Relaxed structures: amorphous Al0.5Be0.5O1.07N0.12 on GaN

The learned potential PET-MAD made the insulator by melting and quenching. DFT then relaxed each cell, the stacks only partly.

A periodic stack with two interfaces, and hydrogen caps where the channel is cut (Al33Be33Ga120H18N129O78), relaxed in r2SCAN:
411
Lattice="9.5674 5.5237 0 -9.5674 5.5237 0 0 0 47.1362" pbc="T T T"
Ga 0.007 0.076 0.026
Ga 3.211 5.408 0.037
Ga -0.013 5.576 0.017
Ga 1.622 2.737 0.107
Ga 6.418 5.512 0.076
Ga -1.547 8.349 0.095
Ga 1.657 8.267 0.141
N -3.118 1.863 0.56
N -4.737 4.538 0.627
N 4.842 4.516 0.645
N -7.977 4.623 0.621
N 1.576 4.607 0.633
N -6.343 7.287 0.642
N -3.137 7.344 0.571
N 0.011 1.887 0.689
N -1.575 4.627 0.654
N 8.006 4.655 0.706
N 3.22 7.272 0.699
N 0.024 7.399 0.712
Ga -3.175 1.856 2.559
Ga -0.007 1.851 2.614
Ga -7.972 4.617 2.59
Ga -4.776 4.595 2.574
Ga -1.597 4.604 2.587
Ga 1.588 4.61 2.602
Ga 4.792 4.586 2.599
Ga 7.978 4.614 2.633
Ga -6.368 7.349 2.59
Ga -3.189 7.359 2.571
Ga 0.003 7.366 2.633
Ga 3.198 7.351 2.624
N 0 0 3.237
N -4.784 2.762 3.237
N -1.595 2.762 3.237
N 1.595 2.762 3.237
N 4.784 2.762 3.237
N -6.378 5.524 3.237
N -3.189 5.524 3.237
N 0 5.524 3.237
N 3.189 5.524 3.237
N 6.378 5.524 3.237
N -1.595 8.286 3.237
N 1.595 8.286 3.237
Ga 0 0 5.194
Ga -4.784 2.762 5.194
Ga -1.595 2.762 5.194
Ga 1.595 2.762 5.194
Ga 4.784 2.762 5.194
Ga -6.378 5.524 5.194
Ga -3.189 5.524 5.194
Ga 0 5.524 5.194
Ga 3.189 5.524 5.194
Ga 6.378 5.524 5.194
Ga -1.595 8.286 5.194
Ga 1.595 8.286 5.194
N -3.189 1.841 5.835
N 0 1.841 5.835
N 3.189 1.841 5.835
N -7.973 4.603 5.835
N -4.784 4.603 5.835
N -1.595 4.603 5.835
N 1.595 4.603 5.835
N 4.784 4.603 5.835
N 7.973 4.603 5.835
N -3.189 7.365 5.835
N 0 7.365 5.835
N 3.189 7.365 5.835
Ga -3.189 1.841 7.792
Ga 0 1.841 7.792
Ga 3.189 1.841 7.792
Ga -7.973 4.603 7.792
Ga -4.784 4.603 7.792
Ga -1.595 4.603 7.792
Ga 1.595 4.603 7.792
Ga 4.784 4.603 7.792
Ga 7.973 4.603 7.792
Ga -3.189 7.365 7.792
Ga 0 7.365 7.792
Ga 3.189 7.365 7.792
N 0 0 8.432
N -4.784 2.762 8.432
N -1.595 2.762 8.432
N 1.595 2.762 8.432
N 4.784 2.762 8.432
N -6.378 5.524 8.432
N -3.189 5.524 8.432
N 0 5.524 8.432
N 3.189 5.524 8.432
N 6.378 5.524 8.432
N -1.595 8.286 8.432
N 1.595 8.286 8.432
Ga 0 0 10.389
Ga -4.784 2.762 10.389
Ga -1.595 2.762 10.389
Ga 1.595 2.762 10.389
Ga 4.784 2.762 10.389
Ga -6.378 5.524 10.389
Ga -3.189 5.524 10.389
Ga 0 5.524 10.389
Ga 3.189 5.524 10.389
Ga 6.378 5.524 10.389
Ga -1.595 8.286 10.389
Ga 1.595 8.286 10.389
N -3.189 1.841 11.029
N 0 1.841 11.029
N 3.189 1.841 11.029
N -7.973 4.603 11.029
N -4.784 4.603 11.029
N -1.595 4.603 11.029
N 1.595 4.603 11.029
N 4.784 4.603 11.029
N 7.973 4.603 11.029
N -3.189 7.365 11.029
N 0 7.365 11.029
N 3.189 7.365 11.029
H -3.189 1.841 12.049
H 0 1.841 12.049
H 3.189 1.841 12.049
H -7.973 4.603 12.049
H -1.595 4.603 12.049
H 4.784 4.603 12.049
H -3.189 7.365 12.049
H 0 7.365 12.049
H 3.189 7.365 12.049
H -3.189 1.841 16.009
H 0 1.841 16.009
H 3.189 1.841 16.009
H -7.973 4.603 16.009
H -1.595 4.603 16.009
H 4.784 4.603 16.009
H -3.189 7.365 16.009
H 0 7.365 16.009
H 3.189 7.365 16.009
N -3.189 1.841 17.029
N 0 1.841 17.029
N 3.189 1.841 17.029
N -7.973 4.603 17.029
N -4.784 4.603 17.029
N -1.595 4.603 17.029
N 1.595 4.603 17.029
N 4.784 4.603 17.029
N 7.973 4.603 17.029
N -3.189 7.365 17.029
N 0 7.365 17.029
N 3.189 7.365 17.029
Ga 0 0 17.669
Ga -4.784 2.762 17.669
Ga -1.595 2.762 17.669
Ga 1.595 2.762 17.669
Ga 4.784 2.762 17.669
Ga -6.378 5.524 17.669
Ga -3.189 5.524 17.669
Ga 0 5.524 17.669
Ga 3.189 5.524 17.669
Ga 6.378 5.524 17.669
Ga -1.595 8.286 17.669
Ga 1.595 8.286 17.669
N 0 0 19.626
N -4.784 2.762 19.626
N -1.595 2.762 19.626
N 1.595 2.762 19.626
N 4.784 2.762 19.626
N -6.378 5.524 19.626
N -3.189 5.524 19.626
N 0 5.524 19.626
N 3.189 5.524 19.626
N 6.378 5.524 19.626
N -1.595 8.286 19.626
N 1.595 8.286 19.626
Ga -3.189 1.841 20.266
Ga 0 1.841 20.266
Ga 3.189 1.841 20.266
Ga -7.973 4.603 20.266
Ga -4.784 4.603 20.266
Ga -1.595 4.603 20.266
Ga 1.595 4.603 20.266
Ga 4.784 4.603 20.266
Ga 7.973 4.603 20.266
Ga -3.189 7.365 20.266
Ga 0 7.365 20.266
Ga 3.189 7.365 20.266
N -3.189 1.841 22.223
N 0 1.841 22.223
N 3.189 1.841 22.223
N -7.973 4.603 22.223
N -4.784 4.603 22.223
N -1.595 4.603 22.223
N 1.595 4.603 22.223
N 4.784 4.603 22.223
N 7.973 4.603 22.223
N -3.189 7.365 22.223
N 0 7.365 22.223
N 3.189 7.365 22.223
Ga 0 0 22.863
Ga -4.784 2.762 22.863
Ga -1.595 2.762 22.863
Ga 1.595 2.762 22.863
Ga 4.784 2.762 22.863
Ga -6.378 5.524 22.863
Ga -3.189 5.524 22.863
Ga 0 5.524 22.863
Ga 3.189 5.524 22.863
Ga 6.378 5.524 22.863
Ga -1.595 8.286 22.863
Ga 1.595 8.286 22.863
N 0 0 24.82
N -4.784 2.762 24.82
N -1.595 2.762 24.82
N 1.595 2.762 24.82
N 4.784 2.762 24.82
N -6.378 5.524 24.82
N -3.189 5.524 24.82
N 0 5.524 24.82
N 3.189 5.524 24.82
N 6.378 5.524 24.82
N -1.595 8.286 24.82
N 1.595 8.286 24.82
Ga -7.966 4.604 25.447
Ga 7.971 4.603 25.432
Ga -0.002 7.377 25.425
Ga -3.187 1.843 25.484
Ga -0.009 1.848 25.475
Ga 3.19 1.852 25.516
Ga -4.792 4.603 25.454
Ga -1.607 4.604 25.46
Ga 1.597 4.594 25.506
Ga 4.786 4.6 25.49
Ga -3.208 7.366 25.452
Ga 3.188 7.36 25.459
N -0.022 7.412 27.344
N -0.049 1.833 27.412
N -7.97 4.604 27.382
N -4.84 4.592 27.377
N -1.641 4.641 27.384
N 3.143 7.335 27.402
N -3.268 7.385 27.368
N 6.355 7.363 27.427
N -1.607 10.112 27.359
N 3.159 1.887 27.492
N 4.775 4.628 27.451
N 1.572 4.586 27.553
Ga -3.278 5.547 28.014
Ga 6.403 5.526 28.047
Ga -0.061 5.568 27.968
Ga -1.651 8.277 27.953
Ga 1.561 8.295 27.996
Ga 4.735 8.27 28.042
Ga -0.024 11.011 27.961
Ga -1.623 2.794 28.139
Ga -6.396 5.539 28.079
Ga 3.198 5.532 28.101
Ga 1.509 2.707 28.172
Ga 4.778 2.814 28.199
O -0.202 6.103 29.742
O -1.928 8.121 29.786
O 0.128 10.858 29.825
O 6.682 5.181 29.857
N -3.437 5.59 29.944
O 1.698 8.198 29.899
N 4.626 8.319 29.946
O 1.179 2.258 30.033
N -1.735 3.024 29.969
N -6.551 5.57 30.027
N 4.864 2.891 30.149
O 3.482 5.565 30.057
Be -8.107 6.219 30.178
Al -1.825 6.455 30.389
Al -3.336 3.719 30.452
Be 0.909 6.969 30.484
Be -3.003 9.093 30.511
Al -4.979 6.586 30.645
Al 3.061 9.257 30.552
Be 4.422 6.836 30.654
Be 4.064 4.111 30.84
Al 8.183 5.316 30.837
Al -0.331 2.693 31.07
Be 2.459 5.398 31.465
O -0.777 1.103 31.828
O 1.246 6.216 31.763
O -2.09 9.54 31.858
O -1.656 6.085 32.084
O -3.596 3.889 32.188
O 3.448 4.49 32.215
O 4.63 6.786 32.183
O 0.111 3.835 32.343
O 3.193 9.196 32.307
O -4.701 6.504 32.427
Be -0.049 5.48 32.511
Al -3.235 5.528 32.757
Al -4.879 2.886 32.928
Be 3.993 5.666 33.137
Be -0.276 0.528 33.157
Be -1.397 9.179 33.215
O -7.209 6.064 33.299
Be -7.156 4.491 33.405
O -0.115 10.081 33.492
Be -5.8 6.756 33.569
O -0.116 5.558 34.117
O -0.009 1.629 34.17
Al 0.028 3.74 34.178
O -1.802 8.142 34.32
O -3.01 5.49 34.455
O 3.68 6.087 34.535
O -4.476 3.028 34.597
O -1.663 3.327 34.646
Al 1.696 1.465 34.749
Al -1.524 6.421 34.742
O 2.15 9.298 34.716
O -6.034 7.463 34.923
Be -3.084 3.961 35.082
Be -1.154 2.009 35.189
O 1.457 3.261 35.262
Al 0.499 9.873 35.268
Be 4.603 7.259 35.445
O 8.284 4.886 35.795
Be 3.101 9.016 35.917
O -8.305 5.821 36.031
Al 2.648 5.984 36.055
Al -1.758 8.708 36.112
Al 2.992 2.992 36.286
O 5.806 6.637 36.306
O 0.103 8.514 36.313
O 3.313 7.569 36.437
O -1.58 6.752 36.492
O -1.201 1.807 36.666
O -3.18 4.012 36.69
O 3.667 4.59 36.687
O -5.956 4.673 36.84
O 1.036 5.791 36.781
Be 8.607 5.84 36.953
Be 0.18 7.181 37.013
O -3.351 9.017 37.023
Al 5.381 5.097 37.089
Be -7.182 5.739 37.164
Al -2.758 2.329 37.295
Be -2.402 5.759 37.434
Be -4.452 4.715 37.46
O 2.808 1.828 37.612
O -3.841 6.241 37.89
Al 0.237 5.349 38.403
O 8.597 5.462 38.434
Be -6.184 4.255 38.493
O -1.52 4.962 38.51
Al -3.795 7.945 38.494
O 0.14 7.123 38.588
O 5.422 5.761 38.694
N -7.503 5.151 38.764
N -4.703 3.736 38.917
Be -7.063 6.701 39.029
N -2.494 2.259 39.178
Be -1.3 1.169 39.441
Al -2.852 4.07 39.418
Al 0.406 10.497 39.41
O 4.515 3.399 39.492
O 1.255 4.569 39.526
O -2.467 8.072 39.534
Al 5.172 7.481 39.605
Be 4.619 4.993 39.684
Al -0.871 7.719 39.853
N 3.764 6.329 40.443
O -0.073 0.864 40.474
O 2.591 1.696 40.505
O 0.028 9.116 40.532
Be 3.533 2.889 40.586
Al 2.317 5.228 40.648
O -2.964 4.85 41.035
O -0.751 6.408 41.035
O -4.347 2.767 41.505
Al 1.231 1.237 41.589
O 3.191 3.9 41.679
Be -1.797 5.467 41.689
Be -4.157 4.257 41.79
Al 3.936 7.286 42.043
Al 0.159 9.546 42.23
O -7.916 5.065 42.296
O 1.774 5.738 42.354
Al 0.153 6.278 42.495
Be -6.533 4.476 42.711
Be 3.123 4.977 42.705
O -5.06 5.161 42.839
O 0.695 2.154 42.941
O -1.183 10.286 43.003
O -1.189 5.276 43.132
O 4.29 5.903 43.143
O 0.194 7.924 43.136
O 3.085 8.481 43.132
Al 0.216 2.194 44.548
Al -4.771 5.769 44.489
Al 8.042 4.92 44.627
Be -1.465 4.967 44.634
Be 3.142 8.496 44.7
Al 4.769 5.92 44.763
Al 0.103 7.725 44.852
Be 3.226 3.091 45.065
O -3.131 5.384 45.195
O -5.135 7.567 45.191
O -1.038 3.336 45.256
O -6.052 4.808 45.313
O 6.408 5.406 45.292
O -0.366 0.583 45.368
O 1.76 2.657 45.395
O 3.565 4.68 45.39
O -0.36 6.067 45.388
O 4.41 7.572 45.372
O 1.712 8.142 45.44
O -1.142 8.845 45.457
Ga -1.509 2.84 47.027
Ga -6.346 5.42 47.057
Ga -3.151 5.476 47.069
Ga -4.754 8.16 47.057
Ga 4.784 8.207 47.107

A periodic stack with two interfaces, and hydrogen caps where the channel is cut (Al33Be33Ga120H18N129O78), relaxed in r2SCAN:
411
Lattice="9.5674 5.5237 0 -9.5674 5.5237 0 0 0 44.9278" pbc="T T T"
Ga 1.63 2.808 0.022
Ga 1.57 8.264 0.002
Ga 4.809 2.786 0.124
Ga 3.258 5.523 0.075
Ga -6.358 5.597 0.077
Ga -1.599 8.324 0.091
N -3.218 1.875 0.513
N -7.976 4.625 0.544
N 0.028 1.859 0.593
N -4.739 4.642 0.623
N -1.567 4.614 0.637
N 3.192 7.375 0.644
N 3.197 1.898 0.719
N 1.629 4.642 0.674
N 4.835 4.622 0.713
N 7.992 4.651 0.66
N -3.178 7.346 0.66
N -0.018 7.376 0.668
Ga -3.196 1.845 2.544
Ga 1.582 10.133 2.546
Ga 0.006 1.837 2.56
Ga 3.187 1.852 2.634
Ga -4.769 4.609 2.577
Ga -1.593 4.608 2.581
Ga 1.596 4.607 2.604
Ga 4.794 4.608 2.629
Ga 7.978 4.616 2.586
Ga -3.186 7.353 2.604
Ga -0.002 7.362 2.603
Ga 3.19 7.368 2.595
N 0 0 3.237
N -4.784 2.762 3.237
N -1.595 2.762 3.237
N 1.595 2.762 3.237
N 4.784 2.762 3.237
N -6.378 5.524 3.237
N -3.189 5.524 3.237
N 0 5.524 3.237
N 3.189 5.524 3.237
N 6.378 5.524 3.237
N -1.595 8.286 3.237
N 1.595 8.286 3.237
Ga 0 0 5.194
Ga -4.784 2.762 5.194
Ga -1.595 2.762 5.194
Ga 1.595 2.762 5.194
Ga 4.784 2.762 5.194
Ga -6.378 5.524 5.194
Ga -3.189 5.524 5.194
Ga 0 5.524 5.194
Ga 3.189 5.524 5.194
Ga 6.378 5.524 5.194
Ga -1.595 8.286 5.194
Ga 1.595 8.286 5.194
N -3.189 1.841 5.835
N 0 1.841 5.835
N 3.189 1.841 5.835
N -7.973 4.603 5.835
N -4.784 4.603 5.835
N -1.595 4.603 5.835
N 1.595 4.603 5.835
N 4.784 4.603 5.835
N 7.973 4.603 5.835
N -3.189 7.365 5.835
N 0 7.365 5.835
N 3.189 7.365 5.835
Ga -3.189 1.841 7.792
Ga 0 1.841 7.792
Ga 3.189 1.841 7.792
Ga -7.973 4.603 7.792
Ga -4.784 4.603 7.792
Ga -1.595 4.603 7.792
Ga 1.595 4.603 7.792
Ga 4.784 4.603 7.792
Ga 7.973 4.603 7.792
Ga -3.189 7.365 7.792
Ga 0 7.365 7.792
Ga 3.189 7.365 7.792
N 0 0 8.432
N -4.784 2.762 8.432
N -1.595 2.762 8.432
N 1.595 2.762 8.432
N 4.784 2.762 8.432
N -6.378 5.524 8.432
N -3.189 5.524 8.432
N 0 5.524 8.432
N 3.189 5.524 8.432
N 6.378 5.524 8.432
N -1.595 8.286 8.432
N 1.595 8.286 8.432
Ga 0 0 10.389
Ga -4.784 2.762 10.389
Ga -1.595 2.762 10.389
Ga 1.595 2.762 10.389
Ga 4.784 2.762 10.389
Ga -6.378 5.524 10.389
Ga -3.189 5.524 10.389
Ga 0 5.524 10.389
Ga 3.189 5.524 10.389
Ga 6.378 5.524 10.389
Ga -1.595 8.286 10.389
Ga 1.595 8.286 10.389
N -3.189 1.841 11.029
N 0 1.841 11.029
N 3.189 1.841 11.029
N -7.973 4.603 11.029
N -4.784 4.603 11.029
N -1.595 4.603 11.029
N 1.595 4.603 11.029
N 4.784 4.603 11.029
N 7.973 4.603 11.029
N -3.189 7.365 11.029
N 0 7.365 11.029
N 3.189 7.365 11.029
H -3.189 1.841 12.049
H 0 1.841 12.049
H 3.189 1.841 12.049
H -7.973 4.603 12.049
H -1.595 4.603 12.049
H 4.784 4.603 12.049
H -3.189 7.365 12.049
H 0 7.365 12.049
H 3.189 7.365 12.049
H -3.189 1.841 16.009
H 0 1.841 16.009
H 3.189 1.841 16.009
H -7.973 4.603 16.009
H -1.595 4.603 16.009
H 4.784 4.603 16.009
H -3.189 7.365 16.009
H 0 7.365 16.009
H 3.189 7.365 16.009
N -3.189 1.841 17.029
N 0 1.841 17.029
N 3.189 1.841 17.029
N -7.973 4.603 17.029
N -4.784 4.603 17.029
N -1.595 4.603 17.029
N 1.595 4.603 17.029
N 4.784 4.603 17.029
N 7.973 4.603 17.029
N -3.189 7.365 17.029
N 0 7.365 17.029
N 3.189 7.365 17.029
Ga 0 0 17.669
Ga -4.784 2.762 17.669
Ga -1.595 2.762 17.669
Ga 1.595 2.762 17.669
Ga 4.784 2.762 17.669
Ga -6.378 5.524 17.669
Ga -3.189 5.524 17.669
Ga 0 5.524 17.669
Ga 3.189 5.524 17.669
Ga 6.378 5.524 17.669
Ga -1.595 8.286 17.669
Ga 1.595 8.286 17.669
N 0 0 19.626
N -4.784 2.762 19.626
N -1.595 2.762 19.626
N 1.595 2.762 19.626
N 4.784 2.762 19.626
N -6.378 5.524 19.626
N -3.189 5.524 19.626
N 0 5.524 19.626
N 3.189 5.524 19.626
N 6.378 5.524 19.626
N -1.595 8.286 19.626
N 1.595 8.286 19.626
Ga -3.189 1.841 20.266
Ga 0 1.841 20.266
Ga 3.189 1.841 20.266
Ga -7.973 4.603 20.266
Ga -4.784 4.603 20.266
Ga -1.595 4.603 20.266
Ga 1.595 4.603 20.266
Ga 4.784 4.603 20.266
Ga 7.973 4.603 20.266
Ga -3.189 7.365 20.266
Ga 0 7.365 20.266
Ga 3.189 7.365 20.266
N -3.189 1.841 22.223
N 0 1.841 22.223
N 3.189 1.841 22.223
N -7.973 4.603 22.223
N -4.784 4.603 22.223
N -1.595 4.603 22.223
N 1.595 4.603 22.223
N 4.784 4.603 22.223
N 7.973 4.603 22.223
N -3.189 7.365 22.223
N 0 7.365 22.223
N 3.189 7.365 22.223
Ga 0 0 22.863
Ga -4.784 2.762 22.863
Ga -1.595 2.762 22.863
Ga 1.595 2.762 22.863
Ga 4.784 2.762 22.863
Ga -6.378 5.524 22.863
Ga -3.189 5.524 22.863
Ga 0 5.524 22.863
Ga 3.189 5.524 22.863
Ga 6.378 5.524 22.863
Ga -1.595 8.286 22.863
Ga 1.595 8.286 22.863
N 0 0 24.82
N -4.784 2.762 24.82
N -1.595 2.762 24.82
N 1.595 2.762 24.82
N 4.784 2.762 24.82
N -6.378 5.524 24.82
N -3.189 5.524 24.82
N 0 5.524 24.82
N 3.189 5.524 24.82
N 6.378 5.524 24.82
N -1.595 8.286 24.82
N 1.595 8.286 24.82
Ga -1.603 4.599 25.431
Ga 7.964 4.611 25.446
Ga 0.003 1.841 25.465
Ga -4.805 4.594 25.471
Ga 1.597 4.606 25.467
Ga 4.795 4.606 25.495
Ga -6.381 7.361 25.477
Ga -3.193 7.354 25.476
Ga -0.003 7.381 25.473
Ga 3.195 7.357 25.467
Ga 6.378 7.361 25.47
Ga 1.599 10.116 25.472
N 7.948 4.618 27.348
N -3.188 1.844 27.411
N 0.015 1.825 27.423
N -4.883 4.554 27.419
N -1.627 4.582 27.352
N 1.565 4.626 27.423
N 3.208 7.304 27.415
N -6.397 7.352 27.437
N 1.595 10.056 27.422
N 4.81 4.581 27.461
N -3.213 7.29 27.456
N -0.032 7.409 27.458
Ga -1.593 2.741 28.004
Ga -3.247 5.413 28.026
Ga -0.068 5.558 27.957
Ga -1.666 8.333 28.033
Ga -0.003 11.001 27.988
Ga 1.589 2.779 28.079
Ga -6.444 5.508 28.114
Ga 3.195 5.479 28.085
Ga -4.786 8.248 28.055
Ga 1.636 8.214 28.081
Ga 4.779 8.234 28.075
Ga 6.404 5.549 28.164
O -3.538 4.862 29.767
O -0.331 5.458 29.789
O -2.008 8.756 29.802
O -0.085 10.763 29.788
O -1.525 2.984 29.872
O -6.855 5.67 29.947
O 6.81 5.671 29.928
O 1.954 7.778 29.911
O 4.907 7.854 29.93
O 4.678 2.711 29.951
N 1.587 2.908 30.024
O 3.309 5.353 29.968
Be 8.025 4.738 30.207
Be 1.772 1.331 30.529
Al -0.04 3.788 30.454
Al 3.279 3.654 30.676
Al -3.169 3.07 30.752
Al 3.475 7.074 30.826
Be 0.92 8.209 30.945
Al -3.361 8.541 30.967
Al -3.985 5.655 31.27
Al -1.055 6.146 31.301
Be 0.21 10.74 31.341
O -2.738 6.86 31.443
Al -6.825 4.787 31.596
O -0.226 7.575 31.694
O 1.138 9.483 31.79
O 1.275 0.797 31.893
O -1.227 10.319 31.9
O -2.677 1.891 31.999
O -0.383 4.584 32.034
O 3.477 8.639 31.993
O -3.415 4.216 32.146
N 5.547 4.3 32.083
Al 6.766 5.643 32.168
O 3.139 3.18 32.44
N -5.453 5.771 32.36
O 3.275 6.201 32.463
Be -4.62 4.493 33.118
Al 4.085 4.645 33.082
Al -0.109 8.797 33.094
Be 0.262 3.87 33.219
Be 0.863 1.116 33.421
O -0.17 2.32 33.438
Al -6.063 7.14 33.441
Al 2.868 7.778 33.47
Al -1.971 2.273 33.6
O 1.087 7.596 33.861
N 6.932 6.145 34.171
O -1.559 8.614 34.237
O 0.151 10.461 34.169
O 0.883 4.256 34.542
N -7.484 6.711 34.548
O -4.394 4.419 34.635
O 4.294 7.352 34.641
O 2.732 9.305 34.557
O -4.714 7.359 34.657
Al 8.016 4.809 34.797
O -1.692 3.48 34.891
N 3.85 4.596 34.934
Be -0.116 3.076 35.085
Be 5.698 6.687 35.055
Be 2.139 4.824 35.157
Al -7.912 5.009 35.159
Be -5.482 3.442 35.322
Be -1.381 7.509 35.332
Al -3.936 5.921 35.373
Be 3.628 6.141 35.431
O -2.17 6.153 35.395
Be 1.072 7.209 35.358
Be -1.716 4.703 35.846
O 2.164 6.237 35.819
Be 1.846 2.043 35.937
Al 4.506 3.128 35.86
O -0.076 7.78 36.23
O 0.379 2.388 36.367
O 7.866 4.853 36.562
O 5.623 6.683 36.626
O 3.126 2.453 36.736
O -5.624 3.314 36.845
O -8.349 4.827 36.922
O -3.581 8.427 36.955
O -4.295 5.641 37.103
O -1.271 4.407 37.268
Al 7.113 6.192 37.426
Be -0.514 2.964 37.56
Al 0.232 8.883 37.595
Be -2.489 9.412 37.679
Al 4.557 7.549 37.837
Be -5.043 4.368 37.888
Al -3.7 6.987 38.038
Be -7.496 5.486 38.069
O -1.656 1.97 38.224
Be 3.097 2.521 38.313
O -1.325 8.726 38.505
O 6.468 5.101 38.653
O -4.066 3.207 38.764
O 2.785 3.961 38.825
O -6.3 4.82 38.815
Al -1.021 5.145 38.838
O 1.984 1.359 38.858
O 0.259 3.384 38.943
Be 1.34 4.466 38.883
O 0.602 5.852 38.851
O 3.735 6.492 38.88
O 1.279 8.553 38.941
O -2.362 6.419 39.11
O -5.019 7.508 39.058
Be 0.774 2.07 39.586
Al -2.586 2.784 39.556
Al 3.533 5.126 39.872
Al 1.392 7.053 39.984
Be 2.292 9.329 39.96
Al -6.271 6.116 40.154
Al -1.53 8.214 40.214
O -1.937 4.315 40.262
Al 6.507 5.308 40.39
Be -4.756 8.144 40.52
O -4.733 5.27 40.83
Al -3.024 5.732 40.825
O 6.977 7.001 40.817
O 2.652 8.065 40.845
O 0.201 1.529 40.883
O 4.916 4.483 40.857
O -7.593 5.09 40.945
O 2.085 5.406 40.886
O -0.184 7.341 40.975
O -1.783 9.807 40.972
O -3.191 7.607 41.057
O 3.5 2.085 41.159
Be -8.832 5.721 41.601
Al -1.16 1.581 42.008
Be 2.78 8.221 42.33
Al 1.823 4.697 42.501
Al -4.825 4.872 42.542
Be 0.261 7.011 42.454
Be 4.866 4.553 42.645
Be -3.18 7.851 42.632
Be -1.703 9.967 42.579
Be 3.382 2.071 42.677
Be -1.401 4.596 42.772
N -2.974 5.376 42.846
N 9.131 5.58 42.875
O -1.425 3.004 43.033
O 6.311 5.176 43.046
N 0.097 5.412 42.993
O 2.053 2.983 43.13
O -5.458 3.279 43.085
O 1.468 7.86 43.125
O 4.935 2.895 43.16
O 3.454 5.254 43.162
O -1.815 8.411 43.181
O -5.962 6.053 43.251
Ga -0.026 0.03 44.73
Ga -3.116 5.541 44.825
Ga -4.861 2.823 44.871
Ga -1.567 2.784 44.915
Ga 0.041 5.541 44.91
Ga 6.394 5.514 44.886
